Relaxed structures: amorphous SiO2/HfO2 with an oxide layer of 75% Tb and 25% W

Each slab has the added oxide between SiO2 below and HfO2 above. Learned potentials melted, quenched and relaxed it. DFT then relaxed only its middle, for up to 12 steps.

A slab (Hf24O111Si24Tb6W2), relaxed in r2SCAN:
167
Lattice="10.5 0 0 0 10.5 0 0 0 30" pbc="T T F"
O 1.109 0.936 5.436
O 3.78 10.468 5.358
O 9.047 0.356 5.647
O 6.567 9.819 5.617
O 8.426 7.992 5.775
Si 2.573 0.771 6.117
Si 8.095 9.594 6.149
Si 10.237 1.318 6.271
O 10.096 2.97 6.282
O 6.473 6.124 6.273
Si 5.128 10.182 6.282
O 3.135 2.263 6.456
O 8.878 5.301 6.52
Si 7.968 6.648 6.63
O 5.051 3.951 6.801
O 5.435 1.147 6.964
Si 9.962 4.317 7.244
O 4.681 8.892 7.167
Si 4.541 2.48 7.252
Si 5.628 5.337 7.424
O 0.673 5.413 7.523
O 2.347 10.496 7.553
O 10.433 0.871 7.826
O 8.275 9.634 7.761
O 2.32 7.533 7.942
O 4.578 6.407 8.032
O 7.896 7.128 8.2
Si 3.906 7.888 8.181
Si 0.96 6.769 8.417
O 10.276 7.886 8.405
O 6.603 4.826 8.623
Si 1.273 0.52 8.657
O 9.624 3.639 8.691
Si 8.754 8.41 8.713
O 4.354 2.448 8.858
O 4.135 8.573 9.617
O 1.717 1.676 9.697
O 1.028 9.751 9.675
O 1.177 6.369 9.948
O 2.955 4.437 10.028
Si 9.325 3.224 10.233
Si 4.046 3.251 10.224
Si 6.706 4.809 10.24
O 8.44 8.783 10.215
O 8.546 1.813 10.588
O 8.178 4.31 10.723
O 5.469 3.86 10.815
O 6.513 6.301 10.83
Si 2.265 5.647 10.887
O 0.229 3.121 11.029
Si 3.895 8.171 11.152
O 3.529 6.612 11.253
Si 1.18 9.574 11.264
Si 1.566 2.131 11.374
O 3.379 2.332 11.412
O 2.644 9.038 11.723
Si 8.859 8.848 11.763
O 1.041 0.564 11.941
O 10.475 8.657 11.872
Si 7.987 1.313 12.042
O 5.294 8.371 11.969
O 1.477 5.355 12.214
Si 6.426 7.197 12.167
O 8.507 10.308 12.304
O 6.455 1.528 12.37
O 7.904 7.781 12.53
O 1.603 2.585 13.03
O 8.898 2.066 13.235
O 5.898 6.258 13.375
Tb 4.911 2.527 13.482
O 3.95 4.483 13.783
Tb 1.59 4.557 14.069
Tb 0.403 1.064 14.174
Si 8.539 2.895 14.614
O 9.671 4.048 14.707
W 4.527 6.065 14.679
O 6.956 3.165 14.789
O 2.841 6.561 14.808
O 10.114 9.562 14.793
O 7.466 9.751 15.322
O 5.248 7.619 15.562
O 4.625 2.109 15.667
O 1.409 2.369 15.681
O 9.211 1.939 15.805
O 3.156 10.165 15.942
W 8.916 9.06 16.039
O 5.078 5.084 16.084
O 0.688 5.271 16.155
O 8.212 7.384 16.277
Tb 5.376 10.02 16.33
Hf 0.028 3.392 16.622
O 0.336 7.976 16.735
Hf 6.077 3.093 16.78
O 6.753 1.24 17.101
Hf 6.399 6.804 17.148
O 7.316 4.783 17.203
Si 0.535 6.465 17.214
Tb 2.903 1.554 17.27
Tb 2.348 8.872 17.497
O 9.039 10.031 17.561
O 2 6.497 18.009
O 5.953 8.639 17.963
O 1.231 0.127 18.107
O 1.68 3.428 18.117
O 4.468 3.259 18.265
O 4.122 10.441 18.293
O 9.598 3.073 18.41
O 10.012 6.049 18.422
O 4.706 6.168 18.402
Hf 8.264 1.155 18.568
Hf 3.086 4.875 18.764
O 7.108 2.882 18.92
O 7.33 6.673 19.032
Hf 8.217 4.785 19.081
O 7.141 0.156 19.722
O 1.716 8.49 19.785
Hf 5.321 9.975 19.812
Hf 0.57 3.126 20.035
Hf 5.512 3.078 20.126
Hf 5.678 6.461 20.137
Hf 0.55 6.869 20.134
Hf 0.752 10.331 20.059
O 1.687 4.929 20.203
O 9.655 1.223 20.27
O 1.734 1.523 20.327
O 6.788 4.731 20.496
O 4.282 4.756 20.504
O 4.659 1.314 20.56
O 9.62 4.673 20.581
O 4.678 8.211 20.557
O 9.756 8.258 20.579
O 0.349 3.032 22.199
O 5.602 3.033 22.205
O 0.352 6.528 22.198
O 5.601 6.534 22.206
O 0.351 10.029 22.199
O 5.604 10.029 22.204
O 3.076 3.035 22.401
O 8.322 3.033 22.393
O 3.075 6.536 22.4
O 8.324 6.536 22.392
O 3.074 10.037 22.401
O 8.326 10.033 22.393
Hf 4.19 1.285 22.693
Hf 9.439 1.285 22.681
Hf 4.19 4.787 22.69
Hf 9.439 4.784 22.679
Hf 4.188 8.287 22.692
Hf 9.44 8.284 22.68
Hf 1.603 3.034 23.786
Hf 6.856 3.032 23.787
Hf 1.602 6.532 23.786
Hf 6.858 6.534 23.787
Hf 1.601 10.033 23.787
Hf 6.858 10.031 23.787
O 0.31 1.284 24.154
O 2.75 1.285 24.216
O 5.564 1.283 24.162
O 8.005 1.283 24.209
O 0.309 4.785 24.154
O 2.751 4.784 24.214
O 5.563 4.787 24.162
O 8.003 4.784 24.206
O 0.309 8.284 24.154
O 2.748 8.284 24.215
O 5.562 8.289 24.162
O 8.006 8.282 24.21

A slab (Hf24O111Si24Tb6W2), relaxed in r2SCAN:
167
Lattice="10.5 0 0 0 10.5 0 0 0 30" pbc="T T F"
O 0.8 4.905 5.49
O 2.121 7.28 5.474
O 0.813 2.128 5.835
O 10.127 7.461 5.845
O 3.674 9.359 5.779
O 4.831 1.484 5.883
O 3.021 3.514 5.95
Si 0.868 6.426 6.057
O 6.137 9.443 6.114
Si 1.425 3.586 6.238
O 0.05 10.174 6.248
Si 3.241 7.932 6.445
Si 4.831 10.38 6.357
Si 4.372 2.923 6.639
O 5.405 4.219 6.623
O 4.287 6.705 6.63
Si 9.913 8.779 6.798
O 6.742 6.724 6.866
Si 0.687 0.964 6.985
O 8.355 8.876 7.028
Si 6.857 8.357 7.11
Si 5.452 5.758 7.237
O 2.126 0.716 7.728
O 1.055 6.288 7.676
O 1.073 3.748 7.813
O 4.603 10.493 7.95
O 2.691 8.242 7.963
O 10.264 1.556 8.209
O 4.023 2.496 8.182
O 0.096 8.623 8.261
Si 3.498 0.993 8.58
Si 1.317 7.613 8.566
O 6.269 8.581 8.596
O 5.309 5.519 8.843
Si 0.381 2.865 8.968
O 9.645 3.639 9.713
O 1.354 7.187 10.086
Si 6.665 8.755 10.148
O 3.56 0.639 10.178
O 1.413 2.544 10.196
Si 5.685 4.87 10.212
O 7.239 4.51 10.272
O 7.235 7.282 10.548
O 4.969 3.464 10.633
O 7.882 9.741 10.721
Si 8.681 4.082 10.942
O 5.341 9.251 10.922
O 10.402 8.899 11.113
O 4.986 5.993 11.17
O 2.722 8.861 11.165
Si 3.893 9.918 11.23
O 9.104 5.592 11.518
Si 1.317 8.1 11.476
Si 1.489 2.77 11.821
Si 7.979 6.674 11.85
Si 9.035 9.327 11.804
O 8.458 3.01 12.108
Si 4.557 3.135 12.128
O 3.052 2.671 12.29
O 0.885 4.167 12.305
O 1.304 6.817 12.502
O 0.85 1.474 12.56
O 8.467 8.026 12.654
Si 5.212 6.016 12.752
O 3.964 10.396 12.806
O 5.472 2 12.873
O 6.87 6.088 12.893
O 9.346 10.474 12.961
O 4.734 4.467 13.118
O 1.248 9.291 13.165
Si 0.474 0.188 13.442
O 4.675 7.198 13.635
Si 5 0.668 13.788
Tb 7.89 1.789 13.805
W 1.035 5.515 13.829
O 6.394 10.394 14.033
O 9.847 5.307 14.371
O 2.17 4.33 14.541
Tb 6.563 8.081 14.557
O 6.72 3.363 14.874
O 0.68 0.36 15.044
O 1.504 6.774 15.062
O 4.322 1.196 15.163
Tb 4.169 3.528 15.183
Tb 2.03 8.84 15.242
O 9.336 2.745 15.259
Hf 8.233 4.453 15.454
O 7.248 6.213 15.477
O 8.685 8.431 15.467
O 8.62 0.401 16.417
O 5.408 7.855 16.385
O 4.654 5.035 16.557
Tb 10.379 1.79 16.862
W 9.235 9.273 16.905
O 0.549 8.812 16.957
O 3.077 3.014 17.057
O 3.106 9.534 17.068
Hf 6.201 6.026 17.181
O 7.841 4.595 17.391
Tb 4.088 1.102 17.604
Hf 4.455 8.37 18.121
O 8.462 8.392 18.256
Hf 3.58 4.443 18.44
O 3.42 6.556 18.363
O 10.08 0.048 18.462
O 6.05 1.943 18.592
O 9.272 2.543 18.605
O 5.463 10.001 18.622
O 2.23 0.808 18.843
O 6.04 7.263 18.829
O 5.727 4.723 18.854
Hf 1.407 9.457 18.876
Hf 7.422 3.348 19.083
O 1.905 4.918 19.52
O 3.815 2.897 19.684
O 0.566 7.613 19.718
O 3.052 8.629 19.669
Hf 6.156 0.591 20.149
Hf 9.609 1.218 20.226
Hf 2.436 6.668 20.178
Hf 9.169 8.303 20.277
Hf 6.18 6.053 20.415
O 7.701 1.909 20.549
Hf 2.622 1.738 20.631
O 0.701 2.196 20.666
O 7.528 4.572 20.68
O 7.919 9.937 20.652
O 0.443 9.993 20.715
O 4.203 5.741 20.838
O 7.879 7.069 20.8
O 4.263 0.438 20.863
O 2.473 3.249 22.361
O 9.472 3.245 22.365
O 5.97 3.251 22.363
O 2.472 8.497 22.377
O 5.971 8.498 22.377
O 9.471 8.494 22.376
O 2.473 0.523 22.564
O 5.975 0.523 22.567
O 9.473 0.518 22.569
O 2.472 5.775 22.562
O 5.978 5.775 22.567
O 9.475 5.773 22.563
Hf 0.723 4.66 22.847
Hf 4.223 4.663 22.847
Hf 7.725 4.661 22.85
Hf 0.724 9.909 22.86
Hf 4.223 9.91 22.86
Hf 7.722 9.908 22.862
Hf 2.474 1.999 23.946
Hf 5.974 1.999 23.948
Hf 9.474 1.994 23.949
Hf 2.474 7.242 23.956
Hf 5.975 7.244 23.958
Hf 9.475 7.241 23.956
O 0.726 3.289 24.318
O 4.22 3.291 24.318
O 7.719 3.288 24.32
O 0.724 8.536 24.332
O 4.222 8.536 24.332
O 7.719 8.535 24.334
O 7.724 0.85 24.382
O 0.724 0.851 24.379
O 4.224 0.852 24.377
O 0.723 6.095 24.378
O 4.223 6.096 24.376
O 7.729 6.095 24.381

A slab (Hf24O111Si24Tb6W2), relaxed in r2SCAN:
167
Lattice="10.5 0 0 0 10.5 0 0 0 30" pbc="T T F"
O 8.537 1.519 5.454
O 7.627 9.33 5.49
O 7.318 6.586 5.556
O 8.149 4.062 5.729
O 9.685 7.836 5.686
O 0.241 3.421 5.796
O 1.026 5.926 5.96
Si 9.214 2.897 6.113
O 5.529 4.662 6.101
Si 8.112 7.9 6.12
Si 7.677 0.293 6.184
O 2.837 4.144 6.348
Si 7.079 5.138 6.29
Si 0.442 7.311 6.539
O 6.146 0.677 6.618
Si 1.261 4.443 6.598
O 1.574 8.473 6.804
Si 4.309 4.074 7.026
O 4.557 2.524 7.339
O 8.451 0.153 7.602
O 9.367 2.627 7.711
O 7.882 7.853 7.741
Si 5.653 1.527 7.937
O 7.405 5.312 7.882
O 10.353 6.924 7.989
O 3.285 7.091 8.102
O 0.984 4.418 8.217
Si 2.449 8.462 8.188
Si 8.473 1.536 8.471
O 7.002 2.208 8.54
O 4.376 4.827 8.461
O 3.362 9.729 8.536
Si 7.291 6.694 8.73
O 5.745 7.101 8.879
Si 4.351 6.326 9.037
O 5.279 0.606 9.191
O 1.397 8.531 9.41
Si 0.278 7.392 9.519
Si 0.89 4.574 9.775
Si 3.992 10.446 9.864
O 8.954 1.269 9.985
O 0.991 6.124 10.196
O 7.744 6.522 10.236
O 9.974 4.047 10.301
O 2.184 3.906 10.438
O 3.106 1.161 10.477
O 4.023 5.917 10.598
O 9.737 7.934 10.613
O 4.372 9.464 11.135
Si 8.317 1.576 11.445
Si 3.221 4.716 11.407
Si 8.604 7.127 11.471
O 8.03 3.175 11.673
Si 9.28 4.212 11.756
O 7.139 0.639 11.913
Si 3.164 1.866 11.947
O 3.947 3.329 12.024
O 9.039 5.736 12.198
O 9.54 1.145 12.543
O 1.653 1.891 12.51
O 2.505 5.454 12.605
O 8.031 8.094 12.578
Si 4.368 9.755 12.759
O 3.954 0.83 12.922
O 10.281 3.655 12.883
Si 0.214 2.132 13.172
Tb 7.862 9.964 13.547
O 3.406 8.736 13.61
O 5.688 9.608 13.733
Tb 2.259 6.836 14.096
O 6.286 3.215 14.464
O 4.425 5.664 14.6
O 0.222 1.938 14.75
O 0.605 8.962 14.803
O 0.662 5.64 14.895
W 4.816 4.008 15.078
O 3.358 3.016 15.251
O 8.053 0.87 15.722
Tb 4.607 9.095 15.663
O 8.505 4.955 15.792
O 7.544 8.822 15.804
O 2.732 0.072 15.917
Si 10.114 5.365 16.028
Tb 1.544 2.236 16.286
O 2.552 7.932 16.298
W 1.426 9.371 16.27
Tb 7.646 2.891 16.37
Tb 7.471 6.752 16.618
Si 7.519 10.181 16.689
O 5.507 4.116 16.76
O 9.906 6.877 16.801
O 5.384 7.436 16.838
O 5.909 0.104 16.917
O 0.342 0.337 16.883
O 0.114 4.037 16.906
O 8.444 9.992 18.062
O 6.571 2.387 18.448
O 0.941 8.97 18.378
O 3.758 9.26 18.442
O 3.952 2.149 18.534
O 9.139 2.25 18.466
O 6.552 5.802 18.539
O 1.183 2.168 18.624
O 9.149 5.511 18.733
O 1.215 5.587 18.738
O 3.965 5.587 18.663
Hf 5.044 0.359 18.846
Hf 10.253 0.536 18.807
Hf 10.453 7.149 18.789
Hf 5.031 7.382 18.834
Hf 5.083 3.892 18.883
O 6.207 9.08 18.9
Hf 10.369 3.896 19.013
O 8.834 7.652 19.913
Hf 7.75 2.203 20.112
Hf 2.418 9.147 20.063
Hf 2.55 2.121 20.157
Hf 2.582 5.625 20.192
Hf 7.721 5.687 20.169
Hf 7.675 9.274 20.152
O 3.563 7.465 20.319
O 3.588 0.362 20.375
O 8.875 0.441 20.37
O 3.652 3.834 20.405
O 1.048 0.327 20.462
O 6.298 0.56 20.505
O 8.878 3.847 20.483
O 6.333 3.976 20.529
O 1.134 3.857 20.632
O 6.344 7.3 20.627
O 1.053 7.44 20.573
O 7.465 2.158 22.24
O 7.463 5.662 22.242
O 7.463 9.169 22.238
O 2.217 2.153 22.26
O 2.216 5.658 22.263
O 2.217 9.16 22.262
O 4.936 2.16 22.444
O 10.19 2.155 22.448
O 4.934 5.662 22.44
O 4.934 9.162 22.442
O 10.19 9.158 22.446
O 10.191 5.659 22.45
Hf 0.808 0.407 22.742
Hf 6.053 0.411 22.723
Hf 0.805 3.907 22.745
Hf 6.052 3.912 22.723
Hf 0.806 7.409 22.745
Hf 6.051 7.413 22.721
Hf 3.472 2.158 23.842
Hf 8.713 2.156 23.829
Hf 3.472 5.659 23.843
Hf 8.713 5.66 23.829
Hf 3.472 9.159 23.843
Hf 8.713 9.16 23.827
O 2.177 0.411 24.22
O 7.421 0.416 24.199
O 2.175 3.909 24.219
O 7.42 3.913 24.196
O 2.176 7.411 24.22
O 7.421 7.418 24.192
O 4.621 0.408 24.26
O 9.863 0.406 24.261
O 4.619 3.911 24.258
O 9.859 3.906 24.26
O 4.62 7.409 24.259
O 9.861 7.41 24.262

A slab (Hf24O111Si24Tb6W2), relaxed in r2SCAN:
167
Lattice="10.5 0 0 0 10.5 0 0 0 30" pbc="T T F"
O 0.289 7.352 5.434
O 8.168 8.371 5.433
O 7.539 0.433 5.593
O 8.546 5.795 5.642
O 2.95 8.216 5.639
O 5.524 9.154 5.564
O 7.878 3.098 5.968
Si 9.219 7.242 5.967
Si 7.068 9.426 6.034
O 3.415 0.221 6.295
O 10.325 4.081 6.339
Si 4.06 9.236 6.294
O 9.895 1.526 6.361
Si 1.636 7.568 6.361
Si 8.265 1.59 6.47
O 1.94 2.366 6.488
Si 8.732 4.411 6.461
Si 0.412 2.685 6.904
O 2.099 6.208 7.133
Si 2.875 1.327 7.338
O 9.375 7.399 7.585
O 1.203 8.597 7.55
O 7.112 9.356 7.666
O 4.313 8.902 7.845
O 7.849 1.303 8.048
O 4.19 2.051 7.984
O 8.316 4.594 8.005
Si 10.303 8.498 8.348
O 9.588 9.929 8.298
O 1.874 0.763 8.528
O 0.317 2.795 8.533
O 5.764 4.244 8.534
O 3.12 4.274 8.559
Si 2.657 5.803 8.608
Si 8.041 10.284 8.634
Si 4.426 3.384 8.887
O 3.954 6.67 9.064
Si 7.239 4.43 9.18
Si 4.23 8.239 9.313
Si 0.964 1.664 9.537
O 1.499 5.974 9.756
O 10.484 8.141 9.883
O 7.599 3.139 10.134
O 5.589 8.525 10.138
O 7.369 5.722 10.165
O 3.007 8.73 10.245
O 7.593 10.169 10.164
O 10.31 0.978 10.469
O 4.59 3.117 10.467
O 5.156 0.58 10.718
O 2.07 2.089 10.653
Si 0.601 6.907 10.711
Si 6.184 9.811 10.925
O 9.776 6.167 11.294
Si 4.887 1.955 11.526
Si 8.161 5.9 11.578
Si 7.668 2.999 11.732
Si 2.723 8.692 11.863
O 1.37 7.654 11.963
Si 10.032 0.955 12.098
Si 2.213 1.322 12.104
O 2.175 10.207 12.124
O 8.695 1.905 12.329
O 6.261 2.381 12.335
O 7.995 4.449 12.36
O 7.697 7.068 12.549
O 6.438 9.67 12.484
O 3.68 1.822 12.603
O 0.807 1.696 12.834
O 3.911 8.273 12.808
O 9.638 10.073 12.761
Tb 9.637 7.929 13.393
O 10.449 5.719 13.762
Tb 7.276 0.597 14.036
Tb 5.787 8.048 14.038
O 5.091 5.931 14.544
O 8.034 8.885 14.604
O 9.54 3.184 14.956
W 9.681 4.945 15.132
O 5.947 2.176 15.238
O 8.05 5.666 15.225
O 5.66 9.993 15.258
O 3.129 1.095 15.636
Tb 6.316 4.261 15.629
O 2.479 6.355 15.564
O 10.394 7.897 15.579
Si 4.061 6.201 15.799
O 8.278 0.707 15.926
O 0.369 0.199 16.075
Hf 9.105 9.39 16.189
O 4.649 7.593 16.422
Hf 5.166 0.849 16.484
O 0.18 5.171 16.614
O 4.397 4.806 16.684
W 2.035 0.329 16.825
Hf 1.156 6.995 16.934
O 2.018 8.925 17.037
Tb 9.537 2.105 17.065
O 7.692 3.51 17.187
O 8.159 8.491 17.565
O 3.713 10.493 17.817
O 1.512 1.579 17.997
O 2.942 6.5 18.186
Hf 3.833 8.472 18.225
O 6.176 0.63 18.307
O 9.048 0.409 18.578
O 8.961 5.86 18.571
Hf 4.121 4.707 18.747
O 6.059 5.441 18.841
O 0.589 7.397 18.923
Hf 7.87 4.313 19.005
Hf 7.428 9.604 18.993
O 4.587 2.803 19.053
O 9.624 3.076 19.088
O 5.652 8.428 19.089
O 2.398 4.321 19.637
O 2.975 8.37 19.95
Hf 9.458 6.883 20.104
Hf 5.763 1.589 20.178
Tb 2.345 2.082 20.177
Hf 2.179 6.561 20.183
Hf 9.202 1.561 20.282
O 7.347 2.855 20.316
Hf 6.12 6.865 20.322
O 7.856 8.154 20.324
O 4.223 5.899 20.617
O 7.465 0.339 20.723
O 0.523 0.887 20.735
O 4.063 0.753 20.783
O 7.698 5.648 20.802
O 0.45 5.769 20.875
O 2.313 1.726 22.421
O 5.809 1.722 22.42
O 9.312 1.72 22.42
O 2.305 6.974 22.416
O 5.812 6.971 22.418
O 9.314 6.971 22.418
O 2.311 4.447 22.611
O 5.812 4.446 22.611
O 9.312 4.442 22.607
O 2.312 9.699 22.612
O 5.811 9.695 22.61
O 9.312 9.695 22.609
Hf 0.562 0.315 22.903
Hf 4.062 0.316 22.904
Hf 7.562 0.313 22.902
Hf 0.56 5.565 22.9
Hf 4.061 5.563 22.899
Hf 7.563 5.562 22.9
Hf 2.311 2.98 24.004
Hf 5.811 2.978 24.003
Hf 9.312 2.978 24.002
Hf 2.31 8.228 24
Hf 5.811 8.228 23.999
Hf 9.312 8.227 24
O 0.562 1.687 24.375
O 4.062 1.688 24.376
O 7.561 1.687 24.372
O 0.559 4.129 24.429
O 4.061 4.13 24.429
O 7.563 4.129 24.43
O 0.561 6.936 24.373
O 4.057 6.938 24.367
O 7.563 6.936 24.37
O 0.56 9.379 24.43
O 4.062 9.378 24.429
O 7.561 9.377 24.429

A slab (Hf24O111Si24Tb6W2), relaxed in r2SCAN:
167
Lattice="10.5 0 0 0 10.5 0 0 0 30" pbc="T T F"
O 8.62 4.161 5.374
O 0.747 5.16 5.532
O 5.714 4.137 5.566
O 2.702 7.331 5.659
O 5.277 7.773 5.845
O 3.892 2.138 5.994
Si 7.195 4.681 6.044
O 7.341 6.293 5.983
Si 10.064 4.243 6.193
Si 2.022 5.938 6.248
O 3.81 9.864 6.171
O 3.202 4.806 6.282
Si 4.367 3.67 6.416
Si 3.845 8.242 6.413
O 0.061 2.708 6.542
O 7.486 8.92 6.631
Si 6.628 7.547 6.699
O 9.301 0.423 6.812
Si 3.911 0.792 6.952
O 9.757 8.275 7.545
Si 8.727 9.537 7.463
O 7.202 4.192 7.582
O 9.688 4.899 7.645
O 1.394 6.51 7.631
Si 9.943 1.676 7.667
O 5.21 1.019 7.947
O 2.667 0.768 7.962
O 4.679 3.568 8.006
O 3.847 7.892 8.017
O 6.277 7.185 8.266
Si 0.535 7.675 8.351
Si 8.517 4.153 8.502
O 8.979 2.593 8.618
O 1.433 8.998 8.595
O 0.371 0.977 8.798
Si 5.148 2.332 8.934
O 8.257 10.079 8.913
Si 1.675 0.043 8.999
Si 4.896 7.31 9.124
O 0.022 7.014 9.722
O 6.55 2.58 9.754
O 8.374 4.99 9.837
O 4.353 5.945 9.774
O 4.113 2.086 10.196
O 5.013 8.374 10.348
Si 8.465 9.974 10.494
O 1.975 10.396 10.595
O 7.946 8.489 10.86
O 9.987 10.016 10.945
O 2.03 5.788 11.009
Si 3.617 5.661 11.197
Si 0.658 6.631 11.152
O 7.71 0.725 11.302
Si 7.133 2.265 11.253
Si 8.577 4.974 11.428
Si 4.212 2.603 11.739
O 4.021 4.207 11.68
Si 0.907 9.708 11.671
O 8.186 3.409 11.774
O 10.061 5.579 11.827
O 1.04 8.056 11.839
O 7.54 6.067 12.027
Si 4.868 8.261 11.959
O 4.193 6.786 12.246
O 5.811 2.36 12.254
Si 7.743 7.671 12.252
O 4.035 9.451 12.638
O 6.305 8.284 12.713
O 3.34 2.026 12.933
O 0.925 10.407 13.087
O 8.84 8.062 13.334
O 2.34 6.003 14.176
O 4.971 4.867 14.326
Si 4.294 9.692 14.269
Tb 8.029 10.104 14.34
Tb 1.607 1.523 14.351
O 5.598 0.16 14.457
O 9.121 1.516 14.493
Tb 5.264 2.577 14.764
W 3.941 6.261 14.771
O 4.444 8.09 14.761
O 2.941 10.227 14.981
O 8.753 4.671 15.145
Tb 9.461 6.676 15.221
O 7.406 8.09 15.517
O 3.362 2.56 15.721
O 0.6 3.313 15.725
O 9.695 9.096 15.794
Hf 9.056 2.895 15.897
O 6.913 2.584 16.224
Tb 1.349 9.169 16.354
O 3.774 6.014 16.51
O 7.506 0 16.589
O 1.056 0.953 16.71
O 0.796 6.97 16.695
W 8.101 8.827 17.012
Hf 2.015 2.857 17.069
O 8.823 6.961 17.382
O 9.228 2.043 17.979
Hf 6.767 1.609 18.076
O 6.854 8.293 18.254
O 1.805 4.504 18.35
O 1.732 9.658 18.423
O 9.344 9.696 18.394
O 5.194 2.823 18.482
Hf 0.274 6.156 18.471
O 5.71 0.098 18.623
O 9.182 4.774 18.584
Hf 0.326 0.768 18.735
Tb 3.677 6.019 18.724
O 2.125 1.942 18.888
O 5.858 5.478 18.879
Hf 7.67 6.356 19.128
O 1.793 7.024 19.492
O 4.17 7.963 19.479
O 9.603 7.14 19.774
O 7.317 2.463 19.857
Hf 5.703 9.229 20.038
Hf 9.088 3.432 20.078
Hf 5.744 3.841 20.06
Hf 2.387 8.875 20.114
Hf 1.857 3.456 20.232
O 0.141 2.163 20.28
Hf 8.989 8.94 20.305
O 3.757 4.507 20.491
O 7.251 7.686 20.535
O 0.38 4.741 20.609
O 0.373 9.975 20.566
O 7.552 4.872 20.664
O 3.893 10.122 20.727
O 7.467 10.216 20.692
O 2.14 3.647 22.299
O 9.147 3.647 22.299
O 5.638 3.652 22.297
O 2.143 8.896 22.307
O 5.642 8.901 22.305
O 9.151 8.896 22.308
O 2.139 0.924 22.502
O 5.64 0.926 22.497
O 9.143 0.923 22.501
O 2.141 6.175 22.5
O 5.643 6.179 22.492
O 9.143 6.176 22.497
Hf 0.392 5.062 22.785
Hf 3.892 5.064 22.781
Hf 7.392 5.065 22.78
Hf 0.392 10.31 22.793
Hf 3.889 10.313 22.79
Hf 7.391 10.313 22.789
Hf 2.14 2.402 23.887
Hf 5.639 2.402 23.881
Hf 9.141 2.399 23.885
Hf 2.143 7.647 23.892
Hf 5.644 7.649 23.887
Hf 9.145 7.646 23.89
O 0.389 1.254 24.315
O 3.891 1.256 24.312
O 7.388 1.256 24.31
O 0.39 3.695 24.261
O 3.889 3.697 24.256
O 7.389 3.696 24.251
O 0.392 6.5 24.313
O 3.896 6.502 24.309
O 7.393 6.502 24.308
O 0.396 8.943 24.27
O 3.891 8.945 24.263
O 7.394 8.944 24.261
